Relaxed surfaces of Sr3AlO4F (I4/mcm)

Miller indices refer to the conventional cell with roughly a = 6.8 Å, c = 11.3 Å. A slab's termination, or an adsorbate's site, needn't be the most stable one. Unless it was free, the lattice is the bulk crystal's, which may come from another functional.

A (001) slab with F4Sr4O2 beyond the crystal's formula (4 Al, 8 F, 18 O and 16 Sr atoms), relaxed in r2SCAN:
46
Lattice="6.7534 0 0 0 6.7534 0 0 0 32.1339" pbc="T T F"
Sr 6.018 4.112 7.985
F 4.002 2.996 8.14
F 0.381 6.128 8.14
O 0.666 2.711 9.354
Sr 0.388 0.318 10.292
Sr 3.058 2.989 10.292
O 5.447 4.683 10.36
Al 6.658 3.472 10.728
O 2.453 0.924 11.703
O 5.922 2.22 11.721
O 1.156 4.208 11.721
Sr 4.471 1.192 13.264
Sr 1.165 2.212 13.329
F 3.414 3.444 13.344
Sr 5.643 4.487 13.295
Sr 2.185 5.659 13.264
F 6.686 6.716 13.344
O 4.333 5.797 14.84
O 5.718 2.493 14.948
O 0.884 4.412 14.948
O 2.416 0.96 14.99
Al 3.411 6.719 16.05
Sr 0.007 0.007 16.067
Sr 3.369 3.369 16.067
Al 6.719 3.411 16.084
O 0.96 2.416 17.144
O 4.412 0.884 17.186
O 2.493 5.718 17.186
O 5.797 4.333 17.294
Sr 2.212 1.165 18.805
F 3.444 3.414 18.79
Sr 4.487 5.643 18.839
F 6.716 6.686 18.79
Sr 5.659 2.185 18.869
Sr 1.192 4.471 18.869
O 4.208 1.156 20.413
O 0.924 2.453 20.431
O 2.22 5.922 20.413
Al 3.472 6.658 21.406
Sr 0.318 0.388 21.842
Sr 2.989 3.058 21.842
O 4.683 5.447 21.774
O 2.711 0.666 22.78
F 6.128 0.381 23.993
F 2.996 4.002 23.993
Sr 4.112 6.018 24.148

A (001) slab with F6Sr10O8 beyond the crystal's formula (2 Al, 8 F, 16 O and 16 Sr atoms), relaxed in r2SCAN:
42
Lattice="6.7534 0 0 0 6.7534 0 0 0 32.1339" pbc="T T F"
F 0.125 5.955 8.754
F 1.266 2.387 9.288
Sr 6.347 3.996 9.836
Sr 0.338 0.564 10.579
Sr 3.067 3.121 10.76
O 4.481 5.141 11.253
O 5.472 2.304 11.392
O 1.035 4.261 11.706
O 2.377 1.039 11.859
F 6.706 0.045 13.194
Sr 4.466 1.141 13.25
Sr 5.646 4.492 13.211
Sr 2.259 5.649 13.176
Sr 1.112 2.293 13.439
F 3.36 3.378 13.489
O 5.788 2.431 14.934
O 4.397 5.832 14.873
O 2.37 0.91 14.994
O 0.876 4.449 14.954
Sr 6.729 6.728 16.026
Sr 3.401 3.402 16.108
Al 6.72 3.423 16.083
Al 3.41 6.707 16.05
O 1.007 2.467 17.14
O 4.342 0.946 17.2
O 2.501 5.681 17.18
O 5.733 4.298 17.261
F 0.017 6.752 18.645
Sr 2.265 1.084 18.695
Sr 5.664 2.236 18.884
F 3.424 3.332 18.939
Sr 4.484 5.639 18.923
Sr 1.118 4.481 18.958
O 0.999 2.338 20.275
O 2.341 5.869 20.428
O 4.658 1.072 20.742
O 5.649 4.989 20.881
Sr 0.31 0.256 21.374
Sr 3.039 2.813 21.555
Sr 3.783 6.134 22.297
F 2.111 0.99 22.846
F 3.252 4.175 23.38

A (001) slab with F6Sr10O8 beyond the crystal's formula (2 Al, 8 F, 16 O and 16 Sr atoms, net moment 2 μB), relaxed in r2SCAN:
42
Lattice="6.7534 0 0 0 6.7534 0 0 0 32.1339" pbc="T T F"
F 0.044 5.925 8.756
F 1.299 2.242 9.242
Sr 6.445 3.894 9.784
Sr 0.346 0.482 10.608
Sr 3.057 2.991 10.724
O 4.556 4.988 11.122
O 5.449 2.338 11.401
O 1.079 4.256 11.659
O 2.383 0.982 11.863
F 6.661 0.032 13.156
Sr 5.668 4.463 13.229
Sr 2.234 5.632 13.198
Sr 4.447 1.165 13.295
Sr 1.12 2.277 13.428
F 3.361 3.388 13.491
O 5.789 2.438 14.939
O 0.854 4.463 14.942
O 4.398 5.827 14.858
O 2.359 0.894 14.993
Al 3.405 6.697 16.047
Sr 6.737 6.732 16.021
Sr 3.393 3.398 16.113
Al 6.725 3.433 16.087
O 1.017 2.482 17.141
O 4.341 0.939 17.195
O 2.523 5.667 17.192
O 5.732 4.303 17.276
F 0.015 6.742 18.643
Sr 2.256 1.1 18.706
Sr 5.683 2.212 18.839
Sr 1.143 4.498 18.935
Sr 4.463 5.668 18.905
F 3.469 3.345 18.978
O 0.994 2.395 20.271
O 2.298 5.874 20.475
O 4.681 1.038 20.733
O 5.574 5.142 21.012
Sr 0.32 0.386 21.41
Sr 3.031 2.895 21.525
Sr 3.685 6.237 22.35
F 2.078 1.135 22.892
F 3.333 4.205 23.378

A (001) slab with F6Sr10O10 beyond the crystal's formula (2 Al, 8 F, 18 O and 16 Sr atoms), relaxed in r2SCAN:
44
Lattice="6.7534 0 0 0 6.7534 0 0 0 32.1339" pbc="T T F"
F 6.319 6.208 8.689
F 1.242 2.552 9.223
Sr 6.268 4.154 9.736
Sr 0.345 0.706 10.481
Sr 3.095 3.174 10.7
O 1.425 5.124 10.876
O 5.451 2.4 11.344
O 4.489 5.183 11.328
O 2.406 1.145 11.847
O 0.978 4.072 11.795
F 6.722 0.035 13.128
Sr 2.27 5.7 13.148
Sr 4.495 1.156 13.188
Sr 5.606 4.484 13.263
Sr 1.149 2.255 13.507
F 3.349 3.403 13.539
O 5.803 2.412 14.935
O 0.848 4.466 14.939
O 4.418 5.855 14.875
O 2.342 0.858 14.991
Al 3.411 6.704 16.05
Sr 6.719 6.717 16.007
Sr 3.411 3.413 16.126
Al 6.719 3.426 16.084
O 1.035 2.518 17.142
O 4.327 0.965 17.199
O 2.529 5.664 17.195
O 5.712 4.275 17.258
Sr 2.228 1.122 18.627
F 0.028 6.727 18.595
Sr 5.635 2.22 18.945
Sr 4.524 5.646 18.871
F 3.408 3.341 19.006
Sr 1.107 4.43 18.985
O 0.971 2.232 20.287
O 2.399 6.058 20.339
O 4.679 0.977 20.79
O 5.641 4.947 20.806
O 1.952 5.006 21.258
Sr 0.282 0.203 21.434
Sr 3.032 2.671 21.653
Sr 3.862 5.976 22.398
F 2.135 0.825 22.911
F 3.811 3.922 23.445

A (001) slab with F6Sr10O10 beyond the crystal's formula (2 Al, 8 F, 18 O and 16 Sr atoms, net moment 2 μB), relaxed in r2SCAN:
44
Lattice="6.7534 0 0 0 6.7534 0 0 0 32.1339" pbc="T T F"
F 6.314 6.139 8.708
F 1.291 2.368 9.16
Sr 6.404 4.037 9.665
Sr 0.37 0.607 10.508
Sr 3.092 3.031 10.646
O 1.523 5.066 10.832
O 4.616 4.943 11.152
O 5.445 2.412 11.364
O 1.014 4.018 11.762
O 2.425 1.075 11.875
F 6.67 0.011 13.064
Sr 2.23 5.67 13.144
Sr 4.471 1.19 13.243
Sr 5.622 4.456 13.272
Sr 1.151 2.238 13.48
F 3.351 3.411 13.561
O 5.81 2.418 14.948
O 0.824 4.489 14.93
O 4.41 5.858 14.853
O 2.311 0.836 14.998
Al 3.398 6.691 16.046
Sr 6.725 6.716 16.001
Sr 3.405 3.414 16.133
Al 6.732 3.44 16.088
O 1.066 2.541 17.136
O 4.321 0.959 17.186
O 2.553 5.641 17.204
O 5.72 4.272 17.281
F 0.025 6.719 18.573
Sr 2.225 1.139 18.653
Sr 5.659 2.187 18.891
Sr 4.508 5.674 18.862
Sr 1.146 4.46 18.99
F 3.46 3.366 19.07
O 0.951 2.302 20.259
O 2.363 6.112 20.372
O 4.685 0.965 20.77
O 5.514 5.187 20.982
O 1.854 5.064 21.302
Sr 0.285 0.346 21.488
Sr 3.006 2.77 21.626
Sr 3.726 6.093 22.468
F 2.086 1.008 22.974
F 3.816 3.991 23.426

A (001) slab with F4Sr6 beyond the crystal's formula (8 Al, 12 F, 32 O and 30 Sr atoms), relaxed in r2SCAN:
82
Lattice="6.7534 0 0 0 13.5067 0 0 0 26.5559" pbc="T T F"
Sr 2.063 1.221 7.627
Sr 5.573 8.773 7.71
Sr 1.206 11.272 7.745
Sr 4.587 12.319 7.725
Sr 5.417 2.405 7.783
Sr 1.138 4.618 7.826
F 0.113 6.79 7.763
Sr 2.308 7.836 7.846
F 6.724 13.48 7.825
F 3.402 10.107 7.869
F 3.211 3.347 7.974
O 4.366 0.936 9.303
O 0.867 2.325 9.336
O 0.948 9.158 9.274
O 5.843 11.059 9.29
O 2.437 12.593 9.266
O 5.861 4.316 9.372
O 4.246 7.831 9.424
O 2.211 5.923 9.467
Sr 6.582 6.612 10.398
Al 3.375 0.021 10.454
Sr 6.745 0.032 10.477
Al 0.008 3.323 10.515
Sr 3.424 3.511 10.491
Al 3.328 6.788 10.514
Al 0.024 10.108 10.462
Sr 3.437 10.101 10.545
O 2.402 0.941 11.611
O 5.776 2.388 11.646
O 0.994 4.259 11.645
O 4.316 5.76 11.575
O 5.792 9.197 11.615
O 1.006 11.074 11.576
O 4.344 12.542 11.575
O 2.487 7.778 11.713
F 0 0 13.278
Sr 4.501 1.134 13.294
Sr 1.136 2.227 13.288
F 3.371 3.362 13.27
Sr 5.622 4.502 13.3
Sr 2.224 5.62 13.267
F 0 6.753 13.278
Sr 4.53 7.887 13.289
Sr 1.131 9.005 13.256
F 3.382 10.145 13.285
Sr 5.618 11.28 13.268
Sr 2.252 12.373 13.262
O 4.267 5.729 14.843
O 0.962 4.31 14.941
O 5.76 9.248 14.911
O 0.978 11.119 14.909
O 4.352 12.565 14.945
O 2.41 0.964 14.981
O 5.747 2.433 14.98
O 2.438 7.747 14.981
Sr 3.316 3.406 16.011
Al 3.425 6.719 16.042
Al 6.746 10.184 16.041
Al 6.73 3.399 16.094
Sr 3.329 9.996 16.065
Sr 0.009 13.475 16.079
Al 3.378 13.485 16.102
Sr 0.171 6.894 16.158
O 2.508 5.676 17.132
O 4.542 7.584 17.089
O 0.892 9.191 17.184
O 5.887 11.182 17.22
O 4.317 0.914 17.29
O 0.91 2.448 17.266
O 5.805 4.348 17.282
O 2.387 12.57 17.253
F 3.542 10.16 18.582
F 0.03 0.026 18.73
F 3.351 3.4 18.687
Sr 4.445 5.671 18.71
Sr 5.615 8.888 18.73
Sr 2.167 1.188 18.83
Sr 5.548 2.235 18.81
Sr 1.181 4.734 18.846
F 6.641 6.717 18.793
Sr 1.337 11.102 18.773
Sr 4.691 12.285 18.929

A (001) slab with F4Sr6 beyond the crystal's formula (8 Al, 12 F, 32 O and 30 Sr atoms, net moment 7.3 μB), relaxed in r2SCAN:
82
Lattice="6.7534 0 0 0 13.5067 0 0 0 26.5559" pbc="T T F"
Sr 2.093 1.197 7.703
Sr 5.553 8.747 7.691
Sr 4.585 12.309 7.74
Sr 5.456 2.406 7.792
Sr 1.182 4.631 7.76
F 0.128 6.792 7.753
Sr 2.325 7.817 7.84
F 3.399 10.107 7.801
Sr 1.193 11.26 7.764
F 6.725 13.478 7.784
F 3.23 3.324 7.93
O 4.352 0.922 9.285
O 0.866 2.315 9.349
O 0.952 9.173 9.267
O 5.835 11.065 9.304
O 2.435 12.581 9.276
O 5.864 4.315 9.366
O 4.242 7.847 9.434
O 2.226 5.901 9.477
Sr 6.592 6.595 10.384
Al 3.377 0.014 10.46
Sr 6.74 0.024 10.493
Al 0.011 3.328 10.511
Sr 3.43 3.547 10.467
Al 3.332 6.791 10.516
Al 0.02 10.104 10.464
Sr 3.436 10.092 10.544
O 2.397 0.929 11.613
O 5.774 2.388 11.638
O 0.988 4.265 11.646
O 4.323 5.763 11.573
O 5.792 9.195 11.619
O 1.003 11.074 11.578
O 4.354 12.547 11.579
O 2.485 7.777 11.713
F 0 0 13.278
Sr 4.499 1.139 13.29
Sr 1.137 2.23 13.281
F 3.37 3.365 13.27
Sr 5.624 4.504 13.299
Sr 2.221 5.623 13.269
F 0 6.753 13.278
Sr 4.533 7.884 13.287
Sr 1.129 9.003 13.257
F 3.383 10.142 13.286
Sr 5.617 11.277 13.275
Sr 2.254 12.368 13.266
O 4.268 5.729 14.843
O 0.961 4.312 14.937
O 5.765 9.241 14.91
O 0.979 11.118 14.917
O 4.356 12.578 14.943
O 2.399 0.959 14.977
O 5.75 2.433 14.977
O 2.43 7.743 14.983
Sr 3.318 3.414 16.012
Al 3.422 6.716 16.04
Al 6.743 10.178 16.044
Al 6.733 3.403 16.092
Sr 3.323 9.96 16.089
Sr 0.013 13.483 16.063
Al 3.377 13.493 16.096
Sr 0.161 6.912 16.172
O 2.512 5.66 17.122
O 4.527 7.605 17.079
O 0.89 9.192 17.19
O 5.887 11.191 17.207
O 4.319 0.926 17.28
O 0.919 2.442 17.252
O 5.802 4.334 17.288
O 2.401 12.585 17.271
F 3.524 10.183 18.626
Sr 4.428 5.69 18.716
F 0.028 0.028 18.772
Sr 2.168 1.197 18.816
Sr 5.561 2.247 18.792
F 3.354 3.4 18.755
F 6.625 6.715 18.802
Sr 5.571 8.875 18.796
Sr 1.298 11.1 18.764
Sr 1.201 4.76 18.865
Sr 4.66 12.31 18.852

A (001) slab with F2 beyond the crystal's formula (4 Al, 6 F, 16 O and 12 Sr atoms, net moment 2 μB), relaxed in r2SCAN:
38
Lattice="6.7534 0 0 0 6.7534 0 0 0 26.5559" pbc="T T F"
F 6.106 0.019 6.908
F 4.024 3.395 6.908
Sr 5.853 2.191 7.736
Sr 4.277 5.568 7.736
O 4.569 0.835 9.354
O 5.561 4.211 9.354
O 0.828 2.257 9.495
O 2.548 5.633 9.495
Sr 3.157 3.252 10.275
Sr 0.22 6.629 10.275
Al 6.618 3.358 10.48
Al 3.512 6.735 10.48
O 2.471 0.998 11.509
O 0.906 4.374 11.509
O 5.76 2.513 11.76
O 4.37 5.89 11.76
Sr 1.155 2.207 13.246
Sr 2.222 5.583 13.246
F 0 0 13.278
Sr 4.531 1.17 13.31
F 3.377 3.377 13.278
Sr 5.599 4.547 13.31
O 2.383 0.863 14.796
O 0.993 4.24 14.796
O 5.847 2.379 15.047
O 4.283 5.756 15.047
Al 3.241 0.019 16.076
Al 0.135 3.395 16.076
Sr 6.534 0.124 16.281
Sr 3.596 3.501 16.281
O 4.205 1.12 17.061
O 5.925 4.497 17.061
O 1.192 2.542 17.202
O 2.185 5.919 17.202
Sr 2.476 1.186 18.82
Sr 0.9 4.562 18.82
F 2.729 3.358 19.648
F 0.648 6.735 19.648

A (001) slab with F4Sr4 beyond the crystal's formula (8 Al, 12 F, 32 O and 28 Sr atoms), relaxed in r2SCAN:
80
Lattice="6.7534 0 0 0 13.5067 0 0 0 26.5559" pbc="T T F"
F 0.027 0.034 7.672
F 3.296 3.326 7.667
F 6.695 6.808 7.65
F 3.422 10.112 7.725
Sr 2.156 1.281 7.814
Sr 5.553 8.855 7.816
Sr 1.264 11.258 7.759
Sr 4.638 12.386 7.767
Sr 5.554 2.604 7.868
Sr 2.198 7.519 7.879
O 4.33 0.984 9.189
O 0.962 9.153 9.18
O 5.902 11.042 9.207
O 2.499 12.623 9.194
O 0.793 2.296 9.366
O 4.205 7.804 9.355
O 5.519 4.145 9.606
O 2.146 5.992 9.633
Sr 3.111 3.787 10.223
Sr 6.481 6.335 10.19
Al 3.417 0.052 10.429
Al 0.067 10.088 10.432
Sr 0.045 0.027 10.569
Al 6.658 3.233 10.57
Al 3.306 6.899 10.579
Sr 3.443 10.104 10.557
O 1.079 11.072 11.5
O 4.419 12.567 11.498
O 2.377 0.863 11.595
O 0.871 4.269 11.623
O 4.264 5.853 11.63
O 5.771 9.274 11.586
O 5.915 2.174 11.743
O 2.597 8.002 11.729
F 3.343 3.327 13.174
F 0 0 13.278
Sr 4.482 1.139 13.291
Sr 1.143 2.216 13.295
Sr 5.575 4.489 13.256
Sr 2.172 5.607 13.26
F 0 6.753 13.278
Sr 4.582 7.9 13.296
Sr 1.178 9.018 13.3
Sr 5.61 11.291 13.261
Sr 2.272 12.367 13.265
F 3.411 10.18 13.382
O 4.156 5.505 14.827
O 0.838 11.333 14.813
O 2.489 7.653 14.926
O 5.883 9.238 14.933
O 0.983 4.233 14.97
O 4.377 12.644 14.961
O 2.335 0.939 15.058
O 5.675 2.434 15.056
Sr 3.31 3.403 15.999
Al 3.447 6.608 15.977
Al 0.095 10.274 15.986
Sr 6.709 13.48 15.987
Al 6.686 3.418 16.124
Al 3.336 13.455 16.127
Sr 3.642 9.72 16.333
Sr 0.272 7.172 16.366
O 4.607 7.515 16.923
O 1.234 9.362 16.95
O 2.548 5.703 17.201
O 5.96 11.211 17.19
O 0.851 2.465 17.349
O 4.255 0.883 17.362
O 5.792 4.354 17.376
O 2.424 12.523 17.366
Sr 1.201 4.652 18.74
Sr 4.555 5.987 18.677
Sr 1.199 10.903 18.688
Sr 4.598 12.226 18.742
Sr 2.115 1.12 18.788
Sr 5.489 2.249 18.797
F 3.332 3.395 18.831
F 0.059 6.699 18.905
F 3.457 10.181 18.889
F 6.726 13.472 18.884

A (001) slab with F4Sr4 beyond the crystal's formula (8 Al, 12 F, 32 O and 28 Sr atoms), relaxed in r2SCAN:
80
Lattice="6.7534 0 0 0 13.5067 0 0 0 26.5559" pbc="T T F"
F 0 6.753 7.229
F 3.231 3.345 7.725
F 3.522 10.161 7.725
Sr 2.119 1.171 7.781
Sr 1.267 4.889 7.791
Sr 5.487 8.618 7.791
Sr 4.634 12.336 7.781
F 0 0 7.904
Sr 5.485 2.48 7.893
Sr 1.268 11.027 7.893
O 4.265 0.971 9.226
O 2.488 12.536 9.226
O 0.902 2.414 9.293
O 5.921 4.402 9.337
O 0.832 9.105 9.337
O 5.851 11.093 9.293
O 2.289 5.73 9.591
O 4.464 7.777 9.591
Al 3.377 0 10.448
Sr 0 0 10.544
Al 0.032 3.392 10.499
Sr 3.372 3.592 10.489
Sr 0 6.753 10.452
Al 3.377 6.753 10.487
Sr 3.382 9.915 10.489
Al 6.721 10.115 10.499
O 2.345 0.884 11.574
O 5.773 2.394 11.57
O 4.3 5.74 11.646
O 2.453 7.767 11.646
O 0.98 11.113 11.57
O 4.409 12.623 11.574
O 0.998 4.242 11.694
O 5.755 9.264 11.694
F 0 0 13.278
Sr 4.506 1.152 13.278
Sr 1.148 2.226 13.278
F 3.389 3.347 13.278
Sr 5.626 4.5 13.278
Sr 2.243 5.631 13.278
F 0 6.753 13.278
Sr 4.51 7.876 13.278
Sr 1.128 9.007 13.278
F 3.364 10.16 13.278
Sr 5.605 11.28 13.278
Sr 2.248 12.355 13.278
O 0.998 4.242 14.862
O 4.3 5.74 14.91
O 2.453 7.767 14.91
O 5.755 9.264 14.862
O 2.345 0.884 14.982
O 5.773 2.394 14.986
O 0.98 11.113 14.986
O 4.409 12.623 14.982
Sr 0 0 16.012
Al 3.377 0 16.108
Al 0.032 3.392 16.057
Sr 3.372 3.592 16.067
Sr 0 6.753 16.104
Al 3.377 6.753 16.069
Sr 3.382 9.915 16.067
Al 6.721 10.115 16.057
O 2.289 5.73 16.965
O 4.464 7.777 16.965
O 5.921 4.402 17.219
O 0.832 9.105 17.219
O 4.265 0.971 17.33
O 0.902 2.414 17.263
O 5.851 11.093 17.263
O 2.488 12.536 17.33
F 0 0 18.651
Sr 5.485 2.48 18.663
Sr 1.268 11.027 18.663
Sr 2.119 1.171 18.774
F 3.231 3.345 18.831
Sr 1.267 4.889 18.765
Sr 5.487 8.618 18.765
F 3.522 10.161 18.831
Sr 4.634 12.336 18.774
F 0 6.753 19.327

A (101) slab (8 Al, 8 F, 32 O and 24 Sr atoms), relaxed in r2SCAN:
72
Lattice="7.344 0 0 -1.133 11.9949 0 0 0 26.9557" pbc="T T F"
F 3.328 9.961 7.849
O 0.905 1.321 8.137
O 4.223 7.121 8.236
Sr 1.946 8.141 8.477
Sr 6.012 2.089 8.588
O 4.537 4.146 8.925
O 0.22 10.259 8.896
Al -0.469 11.89 9.142
Al 3.752 5.746 9.181
Sr 5.245 9.114 9.15
O 1.94 5.635 9.26
Sr 2.174 2.948 9.365
O 5.1 11.815 9.47
Sr 6.795 5.457 9.609
Sr 2.602 11.354 9.596
F -0.135 7.696 10.303
F 4.179 1.659 10.384
O -0.217 3.056 10.508
O 2.769 8.898 10.638
O 1.476 0.294 10.683
O 4.413 6.103 10.815
Sr 0.495 9.862 11.494
Sr 4.798 3.824 11.585
O 2.345 3.709 11.801
O 5.389 9.708 11.772
Sr 6.419 0.433 11.974
Al 0.59 3.599 12.014
Sr 2.19 6.512 11.99
O -0.2 5.173 12.142
Al 3.649 9.52 12.056
O 2.845 11.083 12.228
Sr 2.702 1.127 12.52
Sr 5.775 7.152 12.485
O 0.506 2.54 13.423
F -0.092 11.455 13.401
O 4.865 2.284 13.532
O 0.588 8.376 13.492
O 3.651 8.443 13.463
F 4.33 5.364 13.555
Sr 2.669 3.697 14.436
Sr 5.807 9.667 14.471
O 1.393 5.736 14.728
O 4.438 11.646 14.814
Al 4.781 1.225 14.941
Al 0.59 7.299 14.9
Sr 6.297 4.391 14.982
Sr 2.049 10.307 14.965
O 3.026 1.115 15.155
O 6.194 7.111 15.184
Sr 0.573 1 15.371
Sr 3.744 6.957 15.462
O -0.174 10.717 16.141
O 3.895 4.53 16.273
O 1.469 7.921 16.318
O 5.588 1.768 16.447
F 1.193 3.165 16.571
F 4.373 9.124 16.653
Sr 4.788 11.362 17.346
Sr 1.637 5.465 17.36
O 6.482 5.004 17.486
Sr 3.197 1.877 17.591
O 2.298 11.184 17.695
Al 4.708 4.929 17.814
Sr 6.338 7.705 17.806
Al 0.486 11.073 17.774
O 0.835 0.678 18.03
O 4.018 6.56 18.059
Sr 6.703 2.735 18.368
Sr 2.292 8.678 18.479
O 0.016 9.698 18.719
O 4.466 3.503 18.818
F 0.911 6.858 19.107

A (101) slab (4 Al, 4 F, 16 O and 12 Sr atoms), relaxed in r2SCAN with the first 13 atoms held:
36
Lattice="6.7538 0 0 -3.3769 6.5216 0 0 0 26.7171" pbc="T T F"
Sr -1.133 3.611 11.3
O 5.791 1.11 12.237
F 3.377 3.024 12.27
O 0.963 4.939 12.303
Sr 1.133 2.438 13.239
O 2.414 0.359 13.478
Al 0 5.411 13.714
Sr 3.377 5.411 13.714
O -0.963 3.942 13.951
Sr 4.51 1.863 14.189
O 0.963 5.883 15.126
F 0 1.276 15.159
O 2.414 3.19 15.192
O 2.241 3.753 7.823
O 2.225 0.895 7.937
Al 3.105 2.328 8.136
Sr 0.091 2.351 8.3
Sr -2.32 5.403 8.388
O 4.465 2.799 9.078
O 5.99 0.242 9.358
F -0.125 4.697 9.361
Sr 2.164 4.358 10.334
O 1.052 2.105 10.579
Al 0.06 0.64 10.863
O -2.369 5.671 11.004
Sr 3.37 0.559 11.061
O -2.406 5.203 16.117
Sr 2.126 0.755 16.435
Sr 0.11 3.735 16.532
Al 3.437 3.756 16.528
O 4.554 2.409 16.73
Sr 5.434 0.181 17.197
O 2.468 4.28 17.884
F -0.165 5.67 18.048
O 0.643 0.838 18.267
Sr -2.351 5.292 18.962

A (112) slab (6 Al, 6 F, 24 O and 18 Sr atoms), relaxed in r2SCAN:
54
Lattice="7.344 0 0 0 9.5513 0 0 0 26.2841" pbc="T T F"
Sr 2.056 8.677 7.827
O 3.918 7.149 7.929
Sr 4.565 4.819 8.14
O 2.568 1.009 8.944
Sr 0.518 2.489 8.946
O 2.636 3.741 9.005
O 5.299 2.592 9.089
F 6.956 4.948 9.126
F 7.295 9.494 9.112
Al 3.585 2.321 9.507
Al 3.667 7.22 9.671
O 1.913 7.421 9.847
Sr 6.853 7.232 10.089
O 4.368 5.769 10.39
O 4.507 8.476 10.528
Sr 5.798 0.766 11.198
O 3.719 2.266 11.275
Sr 5.777 3.992 11.328
Sr 2.129 4.804 11.275
O 0.591 2.48 11.364
Sr 2.195 9.54 11.417
O 7.12 5.819 12.269
O 7.099 8.522 12.363
Sr 4.763 7.167 12.613
O 2.339 7.151 12.888
F 4.239 0 13.142
F 4.239 4.776 13.142
Al 0.598 7.15 13.123
Al 0.535 2.401 13.162
O 6.138 2.4 13.396
Sr 3.714 2.384 13.671
O 1.378 1.029 13.921
O 1.357 3.732 14.015
Sr 6.282 0.011 14.868
O 0.542 7.072 14.92
Sr 6.348 4.748 15.009
Sr 2.7 5.559 14.956
O 4.758 7.285 15.009
Sr 2.679 8.786 15.086
O 3.97 1.076 15.756
O 4.109 3.783 15.894
Sr 1.624 2.319 16.195
O 6.564 2.131 16.437
Al 4.81 2.331 16.613
Al 4.892 7.231 16.777
F 1.182 0.057 17.172
F 1.521 4.603 17.158
O 3.178 6.959 17.196
O 5.841 5.81 17.279
Sr 0.615 7.062 17.338
O 5.909 8.542 17.34
Sr 3.912 4.732 18.144
O 4.559 2.402 18.356
Sr 6.421 0.874 18.457

A (100) slab (8 Al, 8 F, 32 O and 24 Sr atoms), relaxed in r2SCAN:
72
Lattice="6.7538 0 0 0 11.1585 0 0 0 30.0179" pbc="T T F"
Sr 4.779 0 7.96
Sr 1.975 5.579 7.96
O 5.52 1.846 8.997
O 1.234 3.733 8.997
O 1.234 7.425 8.997
O 5.52 9.313 8.997
F 3.365 0 9.779
F 3.389 5.579 9.779
Al 0 2.79 9.901
Al 0 8.369 9.901
Sr 3.377 2.79 10.283
Sr 3.377 8.369 10.283
O 0.86 1.673 10.972
O 5.893 3.906 10.972
O 5.893 7.252 10.972
O 0.86 9.485 10.972
Sr 5.73 0 11.069
Sr 1.024 5.579 11.069
Sr 2.201 0 12.101
Sr 4.553 5.579 12.101
O 4.297 1.652 12.344
O 2.457 3.927 12.344
O 2.457 7.231 12.344
O 4.297 9.506 12.344
Sr 0 2.79 13.248
Sr 0 8.369 13.248
F 6.733 0 13.323
F 0.021 5.579 13.323
Al 3.377 2.79 13.374
Al 3.377 8.369 13.374
O 2.394 1.651 14.287
O 4.36 3.928 14.287
O 4.36 7.231 14.287
O 2.394 9.507 14.287
Sr 4.48 0 14.458
Sr 2.274 5.579 14.458
Sr 1.103 0 15.56
Sr 5.651 5.579 15.56
O 5.77 1.651 15.731
O 0.983 3.928 15.731
O 0.983 7.231 15.731
O 5.77 9.507 15.731
Al 0 2.79 16.644
Al 0 8.369 16.644
F 3.356 0 16.695
F 3.398 5.579 16.695
Sr 3.377 2.79 16.77
Sr 3.377 8.369 16.77
O 0.92 1.652 17.673
O 5.834 3.927 17.673
O 5.834 7.231 17.673
O 0.92 9.506 17.673
Sr 5.578 0 17.917
Sr 1.176 5.579 17.917
Sr 2.353 0 18.949
Sr 4.401 5.579 18.949
O 4.237 1.673 19.046
O 2.516 3.906 19.046
O 2.516 7.252 19.046
O 4.237 9.485 19.046
Sr 0 2.79 19.735
Sr 0 8.369 19.735
Al 3.377 2.79 20.117
Al 3.377 8.369 20.117
F 6.742 0 20.239
F 0.012 5.579 20.239
O 2.143 1.846 21.021
O 4.611 3.733 21.021
O 4.611 7.425 21.021
O 2.143 9.313 21.021
Sr 1.402 0 22.058
Sr 5.352 5.579 22.058

A (111) slab (10 Al, 10 F, 40 O and 30 Sr atoms), relaxed in r2SCAN:
90
Lattice="9.5513 0 0 -4.7757 12.1375 0 0 0 26.3761" pbc="T T F"
Sr 0.032 2.224 8.201
Sr 2.392 5.25 8.162
Al -2.312 8.544 8.175
O 7.486 1.003 8.264
O -1.945 6.909 8.31
F 0.043 4.678 8.375
O 5.699 9.248 8.4
O -0.981 9.583 8.434
F 4.683 5.447 8.756
Sr 4.014 10.969 8.809
Sr 0.711 11.266 8.809
O 2.314 3.089 8.998
Sr 7.153 4.905 9.361
O 2.324 9.352 9.38
O 1.039 0.545 9.562
O 3.837 0.491 9.836
Al 2.478 1.561 9.93
Al 7.165 1.589 9.922
Sr 4.641 7.686 10.047
Sr 0.117 7.848 9.976
O 2.268 6.235 10.298
Sr -2.382 10.673 10.27
O -0.983 2.627 10.352
O 5.904 2.699 10.442
O 7.113 0.064 10.794
Sr 4.064 4.11 10.923
Sr 0.779 4.174 11.009
F -0.003 10.275 11.104
F 4.758 10.318 11.053
O -2.407 8.334 11.179
O -1.041 5.699 11.46
O 5.805 5.728 11.538
O 2.372 2.212 11.581
Sr 2.367 9.985 11.719
Al 2.338 6.733 12.046
Al -2.367 6.756 11.985
Sr 0.019 0.666 12.068
Sr 4.827 0.696 12.122
Sr 7.172 3.566 12.449
O 3.717 7.784 12.427
O 0.992 7.784 12.495
O -2.465 11.388 12.69
O 2.369 5.155 12.811
F 0 3.25 13.188
F 4.776 3.25 13.188
Sr -0.798 9.328 13.21
Sr 5.574 9.31 13.166
O 7.182 1.345 13.565
O -2.311 7.25 13.687
Sr 2.38 2.934 13.927
O 1.059 10.854 13.949
O 3.784 10.854 13.881
Sr -0.019 5.834 14.308
Sr 4.724 5.804 14.254
Al 2.437 11.905 14.33
Al -2.409 11.881 14.391
Sr 2.409 8.653 14.657
O 3.746 0.772 14.838
O 7.179 4.289 14.795
O 1.041 0.801 14.917
O -2.369 10.304 15.197
F 0.017 8.32 15.323
F 4.779 8.363 15.272
Sr -0.779 2.326 15.367
Sr 5.487 2.39 15.453
O 2.438 6.436 15.583
O 3.647 3.801 15.934
O 0.983 3.873 16.024
O 7.283 0.265 16.078
Sr -2.393 7.965 16.106
Sr 0.135 10.952 16.329
Al 7.074 4.939 16.446
Sr 4.659 10.79 16.4
Al 2.386 4.911 16.455
O 5.714 6.01 16.54
O -1.039 5.955 16.815
Sr 2.398 1.595 17.015
O 2.452 9.286 16.996
O 7.238 3.412 17.378
F 4.868 1.053 17.62
Sr 4.064 7.372 17.568
Sr 0.761 7.669 17.567
O 5.756 9.055 17.942
F -0.043 1.823 18.001
O -0.924 9.39 17.977
O 2.065 5.498 18.112
O -2.831 11.728 18.066
Sr 7.159 1.251 18.214
Sr -0.032 4.276 18.175
Al -2.464 10.094 18.201
